Crystal record: Sc2Co3CuAu3 (Cm)

Sc2Co3CuAu3 was derived from Sc2Co3Cu4 (Fmmm; itself a constructed crystal) by replacing 75% of the Cu by Au in an ordered pattern.

r2SCAN: meta-GGA DFT (VASP), gave the structure
PBEsol: plane-wave DFT (Quantum ESPRESSO), relaxed for itself
MACE-MPA-0: machine-learned potential, relaxed for itself
BEEF-vdW: plane-wave DFT (VASP), at the r2SCAN geometry

Computing times, on virtual CPUs of a shared Intel Xeon server
Method | k-points | One run
r2SCAN (VASP) | 8×8×8 | not given
PBEsol (Quantum ESPRESSO) | 8×8×8 | 16 min on 16 CPUs
BEEF-vdW (VASP) | 8×8×8 | not given
MACE-MPA-0 | n/a | under 1 s on 1 CPU
PBEsol+DMFT (w2dynamics) | 8×8×8 | not given
One run is the wall time to compute the 9-atom cell from scratch, at fixed geometry with those k-points, plus any analysis of its bands, orbitals and charges, which differs between methods. DMFT's k-points and times are for primitive cells, which can have fewer atoms, and one run covers its bands and all the iterations of its loop.

r2SCAN tends to overstate a metal's moments. BEEF-vdW is a GGA with nonlocal correlation for dispersion forces, fitted with surface chemistry in mind. The density of states is a broadened average over interpolated bands, and can be 20% or more from the value at the Fermi level itself. The spins were started parallel, and another order may lie lower.

The crystal is monoclinic (Cm). Its primitive cell in extended XYZ format, in Å:
9
Lattice="0 4.184 6.5971 2.4207 -0.0815 6.6517 2.4207 4.2654 -0.0546" pbc="T T T"
Sc 2.421 4.171 4.983
Sc 2.421 4.199 8.18
Co 2.421 4.094 13.215
Co 3.639 6.236 13.189
Co 1.202 2.052 6.592
Au 2.421 5.686 2.242
Au 2.421 2.919 2.224
Au 2.421 5.431 10.942
Cu 2.421 7.051 4.403

Property | r2SCAN | PBEsol | MACE-MPA-0 | BEEF-vdW
Formation energy (eV/atom) | −0.413 | −0.383 | −0.353 | n/a
Spin moment per atom (μB) | 0.41 | 0.38 | n/a | 0.36
Volume per atom (Å³) | 15.26 | 14.66 | 15.40 | n/a
Density of states within 0.4 eV of E_F (states/eV per atom) | 0.55 | 0.75 | n/a | 0.71

It has no band gap in r2SCAN. Dynamical mean-field theory (PBEsol+DMFT in w2dynamics; U = 7.3 eV and J = 0.88 eV on Co d) describes the paramagnet at 600 K. Such results depend on U and J. The paramagnet is a Fermi liquid. It has a mass enhancement of 2.3 and unscreened d moments of up to 0.8 μB.

At 0 K, MACE-MPA-0 finds it unstable against strain.